Relaxed structures: amorphous As48Te52

A learned potential made each cell by melting and quenching, and set its density. DFT then relaxed only the atoms.

A cell of the glass (As38Te41), relaxed in r2SCAN-D3:
79
Lattice="13.5802 0 0 0 13.5802 0 0 0 13.5802" pbc="T T T"
Te 10.166 2.078 0.122
Te 0.934 10.986 0.176
As 7.394 7.992 0.426
Te 2.976 5.423 0.584
As 7.585 10.432 1.141
As 3.672 0.248 1.505
Te 9.702 7.284 1.486
As 1.892 8.937 1.504
As 6.16 0.432 1.573
As 9.989 10.054 1.738
Te 13.17 7.712 1.848
As 0.605 3.078 1.953
As 12.128 13.518 2.104
Te 6.534 2.917 2.428
Te 10.62 3.493 2.454
As 5.984 7.879 2.456
Te 3.097 2.513 2.739
Te 9.575 13.006 2.723
Te 3.942 11.74 3.155
Te 3.423 6.201 3.427
As 12.533 1.952 3.459
As 6.98 9.861 3.528
Te 13.513 12.086 3.764
Te 7.264 6.017 3.852
As 9.398 9.288 3.999
As 1.183 5.081 4.29
As 13.487 7.178 4.407
Te 11.343 5.755 4.898
Te 9.68 11.674 5.128
Te 6.74 0.714 5.227
As 4.309 13.208 5.252
As 5.253 5.865 5.641
As 4.578 9.272 5.881
As 12.759 13.104 6.126
Te 8.321 4.165 6.431
As 1.6 0.099 6.487
As 10.517 7.613 6.62
As 1.572 5.068 6.746
Te 9.924 1.918 6.756
Te 3.822 3.752 6.918
As 4.693 11.492 7.036
Te 2.46 8.084 7.057
Te 6.381 7.866 7.163
Te 12.638 10.691 7.185
As 2.19 11.33 7.196
Te 13.339 3.146 7.295
Te 6.031 1.236 7.881
As 9.112 6.121 8.05
Te 8.331 10.262 8.053
Te 12.402 7.309 8.41
Te 1.661 1.612 8.624
As 8.513 0.857 8.739
As 10.722 11.476 8.798
Te 11.925 0.552 9.231
As 11.075 5.208 9.332
As 3.318 7.338 9.455
Te 2.108 11.147 9.814
Te 6.603 4.619 9.87
As 4.248 9.574 9.876
Te 8.665 2.906 10.423
Te 8.066 8.711 10.394
As 11.799 10.115 10.571
Te 0.746 5.166 10.844
As 1.236 7.723 10.857
Te 6.426 12.319 11.491
Te 12.473 12.53 11.561
Te 4.357 1.806 11.814
Te 10.474 6.195 11.782
As 4.967 4.379 11.942
As 9.778 9.838 12.015
As 12.161 2.738 12.139
Te 9.202 12.425 12.064
As 4.618 9.16 12.307
As 6.673 1.091 12.756
As 12.586 5.08 12.866
As 2.652 7.754 13.013
Te 3.69 11.53 13.057
Te 0.714 1.707 13.245
Te 7.052 4.224 13.537

A cell of the glass (As38Te41), relaxed in r2SCAN-D3:
79
Lattice="13.5802 0 0 0 13.5802 0 0 0 13.5802" pbc="T T T"
As 1.714 5.19 0.116
Te 5.75 13.395 0.124
As 5.54 2.479 0.177
As 12.994 6.216 0.304
As 5.889 5.927 0.438
Te 9.02 11.339 0.364
Te 7.342 8.154 0.701
Te 11.142 0.566 0.936
As 5.591 10.026 0.926
Te 1.836 3.001 1.536
As 12.145 10.314 1.634
Te 2.692 7.024 1.754
As 8.219 1.935 2.058
As 11.991 2.807 2.128
As 13.005 12.624 2.079
Te 2.51 10.955 2.585
As 5.931 2.696 2.668
As 9.965 10.234 2.738
As 6.105 5.2 2.791
Te 12.199 6.657 2.798
As 3.643 13.349 2.81
As 4.454 9.188 2.959
Te 9.724 3.612 3.311
As 3.667 5.256 3.4
As 13.338 8.961 3.416
As 9.696 12.452 3.861
Te 6 12.952 3.859
Te 7.712 7.917 4.432
Te 12.213 13.02 4.509
As 2.039 13.502 4.729
Te 6.074 10.228 4.9
Te 11.454 9.046 5.233
Te 3.919 6.807 5.485
Te 6.999 3.527 5.745
Te 3.464 1.846 5.753
Te 13.565 3.602 5.775
Te 2.633 11.404 6.147
Te 9.054 11.499 6.291
As 12.02 5.519 6.751
Te 4.816 4.677 7.032
As 0.17 7.256 7.022
As 10.019 0.191 7.135
Te 8.483 7.646 7.073
Te 13.387 1.489 7.499
Te 9.065 4.083 7.509
Te 12.909 10.782 7.813
As 5.319 12.804 7.971
As 2.416 1.541 8.113
As 1.919 6.025 8.297
As 8.493 1.69 8.469
As 2.893 12.695 8.452
As 12.251 8.34 8.677
Te 5.69 10.327 8.765
Te 11.639 5.021 9.315
As 11.045 12.894 9.266
Te 2.53 8.274 9.485
Te 5.776 2.635 9.621
Te 9.288 11.076 10.042
As 6.28 0.085 10.091
Te 8.492 7.729 10.238
Te 0.732 4.687 10.252
As 0.663 10.884 10.284
Te 9.988 1.427 10.576
Te 5.502 6.36 10.633
As 0.158 8.46 10.69
As 7.835 5.205 10.932
Te 0.321 1.339 11.03
Te 3.873 4.113 11.238
As 5.769 10.71 11.423
As 4.452 12.822 11.488
Te 12.742 12.443 11.862
Te 10.573 7.726 12.14
As 10.707 10.383 12.193
As 4.127 9.184 12.644
Te 2.336 1.374 12.851
Te 2.11 10.761 13.177
As 7.971 2.71 13.269
Te 11.783 3.978 13.33
As 8.189 5.134 13.421

A cell of the glass (As38Te41), relaxed in r2SCAN-D3:
79
Lattice="13.5802 0 0 0 13.5802 0 0 0 13.5802" pbc="T T T"
Te 0.126 1.603 0.443
Te 0.62 6.461 0.456
As 13.411 10.454 0.462
Te 9.958 4.892 0.776
Te 5.583 10.264 0.839
As 6.951 13.451 1.086
As 9.607 2.368 1.542
As 7.164 2.343 1.586
As 2.217 12.525 1.603
As 11.61 7.586 1.869
Te 9.191 12.418 2.069
As 3.585 4.43 2.338
As 3.736 6.955 2.338
As 3.743 0.717 2.514
As 13.377 9.245 2.615
Te 1.011 4.156 2.828
As 3.201 10.779 3.119
Te 8.001 5.808 3.211
Te 9.337 8.285 3.24
As 4.961 12.454 3.711
As 10.243 2.583 3.919
Te 11.869 10.961 3.905
Te 0.136 13.085 4.215
As 5.164 6.885 4.397
Te 9.244 0.16 4.474
Te 6.224 9.281 4.546
Te 2.468 7.574 4.596
Te 2.614 1.548 4.759
Te 12.344 5.965 4.808
Te 6.392 2.683 5.038
As 8.623 4.043 5.158
As 1.258 5.201 5.192
As 1.844 11.319 5.169
As 3.679 12.86 5.865
As 4.481 4.135 6.233
Te 5.298 10.488 6.924
Te 9.764 10.657 6.874
Te 0 2.257 7.123
Te 13.398 8.425 7.056
As 11.529 5.067 7.18
Te 9.366 6.525 7.346
As 11.542 12.518 7.268
Te 5.791 6.023 7.494
Te 9.859 0.888 7.849
Te 5.857 1.057 8.121
Te 2.121 0.376 8.498
As 4.091 3.033 8.513
Te 3.675 8.547 8.523
As 12.821 6.481 8.733
Te 1.253 4.732 8.828
Te 1.308 9.96 8.823
As 11.688 2.428 8.907
As 8.26 11.129 8.962
Te 7.667 2.878 9.394
As 7.636 8.756 9.383
As 12.336 11.9 9.546
As 9.918 7.812 9.558
As 5.699 4.594 9.699
Te 4.444 12.698 9.767
As 12.535 0.653 10.506
Te 2.648 6.595 10.574
Te 10.183 11.34 10.846
As 9.016 5.984 10.949
Te 1.328 1.363 11.205
As 0.493 7.747 11.71
Te 2.565 11.195 11.689
Te 11.283 4.996 11.833
As 7.512 9.386 11.773
Te 7.741 0.261 12.147
Te 4.604 2.318 12.404
As 5.207 8.656 12.37
As 7.183 2.778 12.691
Te 11.301 0.931 12.828
As 8.578 7.417 12.945
Te 3.136 4.555 13.299
Te 11.219 9.036 13.267
As 1.783 9.096 13.276
Te 6.133 6.403 13.457
As 4.086 12.3 13.494

A cell of the glass (As38Te41), relaxed in r2SCAN-D3:
79
Lattice="13.5802 0 0 0 13.5802 0 0 0 13.5802" pbc="T T T"
As 6.933 0.27 0.11
Te 9.079 3.562 0.234
As 5.686 2.414 0.265
Te 12.335 10.953 0.463
Te 2.796 7.624 0.992
Te 2.916 10.486 1.549
Te 10.066 12.318 1.749
Te 6.611 9.987 1.921
Te 12.315 6.569 2.076
Te 3.506 0.302 2.544
Te 3.346 4.231 2.491
Te 7.969 6.147 2.476
Te 7.772 0.549 2.581
As 5.288 2.34 2.728
Te 0.22 0.105 2.939
As 11.27 2.432 3.04
As 11.384 8.811 3.155
As 8.237 8.597 3.514
As 0.098 2.679 3.61
As 11.236 0.019 3.697
As 4.85 9.311 3.722
Te 13.572 10.11 3.787
Te 0.214 5.966 4.277
As 1.745 8.122 4.263
Te 4.43 5.843 4.456
Te 7.034 4.742 4.611
Te 10.209 4.049 4.869
As 8.648 11.327 5.047
Te 4.771 11.542 5.17
As 6.599 8.313 5.334
Te 10.759 7.871 5.597
As 8.577 0.146 5.76
As 3.011 0.829 6.058
As 0.017 2.635 6.118
As 2.408 3.255 6.091
As 0.568 0.225 6.228
As 6.816 10.517 6.489
As 1.183 8.323 6.701
Te 10.463 10.381 6.727
As 1.656 10.761 6.85
Te 10.784 0.448 7.158
Te 10.241 3.215 7.585
As 6.979 13.47 7.673
Te 6.264 2.427 7.787
Te 3.501 7.856 7.856
Te 2.922 4.388 8.374
Te 9.349 6.25 8.509
As 3.529 10.463 8.471
Te 3.281 0.082 8.575
As 6.663 5.961 8.653
As 0.017 11.138 8.725
As 0.63 0.016 8.779
Te 12.254 7.761 9.193
As 8.75 13.163 9.397
Te 6.5 8.348 9.69
Te 12.421 3.958 10.027
As 9.208 8.357 10.168
As 1.753 10.187 10.212
As 12.175 1.403 10.344
As 8.723 1.803 10.445
As 6.256 2.277 10.393
Te 6.799 11.744 10.614
Te 2.527 2.704 10.656
As 6.671 4.735 10.833
As 1.761 6.439 10.918
As 9.165 4.752 11.494
Te 11.302 11.44 11.53
Te 2.268 12.37 11.616
Te 13.049 7.39 11.822
As 3.559 7.752 12.051
Te 8.727 10.601 12.311
As 1.866 4.531 12.457
Te 9.256 7.122 12.55
As 12.972 4.201 12.604
As 9.118 1.102 12.797
Te 12.943 1.477 12.809
Te 5.104 5.69 12.788
Te 4.38 11.223 12.955
Te 3.235 1.46 13.518

A cell of the glass (As38Te42), relaxed in r2SCAN-D3:
80
Lattice="13.6468 0 0 0 13.6468 0 0 0 13.6468" pbc="T T T"
Te 4.796 5.151 0.493
Te 9.885 5.083 0.855
Te 4.361 8.859 0.893
Te 0.411 10.243 0.884
As 7.425 1.088 1.04
As 5.345 11.866 1.391
As 0.868 0.015 1.766
Te 1.785 2.518 1.773
As 12.001 3.769 1.82
As 6.205 6.991 1.782
As 0.817 6.515 2.381
Te 12.68 8.468 2.428
Te 8.023 9.961 2.387
Te 10.601 1.665 2.467
Te 5.486 0.499 2.701
Te 7.091 4.085 2.732
Te 10.234 11.791 2.699
Te 12.599 0.127 3.59
As 13.206 4.794 3.713
Te 2.332 12.443 3.666
Te 4.559 3.975 3.895
As 4.367 6.934 4.389
Te 10.835 5.687 4.518
Te 4.255 9.673 5.213
As 7.792 0.945 5.323
As 10.414 11.472 5.334
Te 1.099 2.176 5.576
Te 1.988 6.546 5.585
As 1.599 9.18 5.594
Te 8.164 10.079 5.64
As 10.637 3.274 5.75
As 8.061 3.344 5.91
As 2.11 13.433 6.102
Te 6.292 6.657 6.158
Te 12.215 8.893 6.208
Te 9.953 0.108 6.614
Te 5.062 3.352 6.645
Te 5.585 0.549 6.748
Te 13.289 12.845 7.133
As 12.687 6.605 7.482
As 5.27 8.613 7.622
Te 7.073 11.55 7.72
As 10.246 6.247 7.867
As 1.793 10.129 7.905
Te 1.476 3.481 7.972
As 10.625 3.853 8.205
As 13.026 10.478 8.24
As 8.141 3.638 8.389
Te 3.656 6.846 8.701
Te 8.202 9.094 9.313
As 7.737 1.566 9.708
Te 13.507 2.214 9.807
As 1.977 8.52 9.791
Te 13.251 7.356 9.899
Te 5.345 4.065 10.015
Te 4.619 10.679 10.042
As 10.105 1.029 10.117
Te 9.557 6.773 10.368
Te 9.816 12.075 10.453
Te 0.891 11.733 11.013
Te 2.032 1.345 11.35
As 6.684 9.642 11.45
Te 3.043 3.953 11.51
As 6.081 7.221 11.496
As 7.263 3.167 11.6
As 5.616 13.436 11.916
Te 10.817 4.026 12.075
As 12.749 10.168 12.211
As 3.062 10.667 12.22
As 10.04 1.565 12.519
As 3.866 7.161 12.632
Te 12.434 0.424 12.731
As 11.008 11.851 12.823
As 5.741 1.956 13.111
As 3.705 12.788 13.345
As 7.662 6.849 13.419
Te 0.387 5.853 13.458
As 13.598 3.286 13.635
Te 9.153 9.013 13.611
As 7.264 12.456 13.559

A cell of the glass (As38Te41), relaxed in r2SCAN-D3:
79
Lattice="13.5802 0 0 0 13.5802 0 0 0 13.5802" pbc="T T T"
Te 9.166 8.947 0.196
Te 4.882 0.971 0.285
Te 0.009 9.448 0.522
As 4.826 6.114 0.65
As 3.077 7.909 0.832
As 8.785 1.898 0.872
As 3.14 4.277 1.003
As 1.357 6.091 0.994
As 3.702 12.414 1.224
Te 0.95 1.498 1.26
Te 11.816 11.487 1.28
As 8.993 4.25 1.657
As 7.461 12.158 1.74
As 5.428 10.734 1.958
As 6.563 4.06 2.165
Te 10.798 1.223 2.432
Te 6.662 7.65 2.877
Te 2.048 13.368 3.042
Te 6.804 1.648 3.33
Te 8.983 10.74 3.451
As 3.744 5.51 3.625
Te 10.801 7.28 3.559
As 9.861 3.289 3.842
Te 12.046 4.783 3.845
As 13.227 8.343 3.795
As 6.181 5.397 4.261
Te 3.103 7.9 4.589
Te 5.284 11.104 4.57
As 7.177 9.33 4.892
As 12.551 10.452 4.884
Te 2.484 3.691 4.998
Te 13.04 1.699 5.135
Te 9.546 12.937 5.289
As 6.051 2.773 5.529
As 0.807 7.102 5.59
Te 1.403 10.957 5.733
Te 5.023 0.554 6.5
As 11.247 1.146 6.958
As 1.29 1.347 7.026
As 4.122 4.162 7.045
Te 9.182 4.537 7.002
As 7.752 2.356 7.255
As 12.857 4.423 7.289
As 12.308 9.891 7.307
As 0.968 8.82 7.379
Te 8.664 11.185 7.416
Te 10.803 7.74 7.503
As 13.128 13.492 8.2
Te 7.187 7.553 8.319
As 4.01 2.08 8.396
As 11.018 3.241 8.374
Te 4.475 8.082 8.388
As 0.942 3.199 8.642
Te 4.596 11.623 8.561
Te 2.937 5.74 8.793
Te 12.822 6.502 8.938
Te 6.249 3.265 9.234
Te 1.899 11.7 9.484
Te 9.187 12.645 9.678
Te 13.239 1.525 10.256
As 8.613 8.15 10.563
Te 5.751 13.095 10.609
Te 11.675 11.878 10.673
As 9.87 5.99 10.75
As 3.502 0.522 11.629
As 4.621 5.858 11.741
Te 3.275 8.177 11.748
Te 12.715 8.308 11.772
Te 9.489 2.14 11.895
Te 8.054 4.509 11.985
As 2.987 3.998 12.066
As 1.124 5.655 12.138
Te 6.064 10.243 12.176
Te 2.457 11.74 12.226
Te 12.584 4.149 12.508
As 7.158 7.808 12.522
As 11.159 6.438 12.832
As 8.332 11.36 13.085
Te 12.561 13.481 13.135
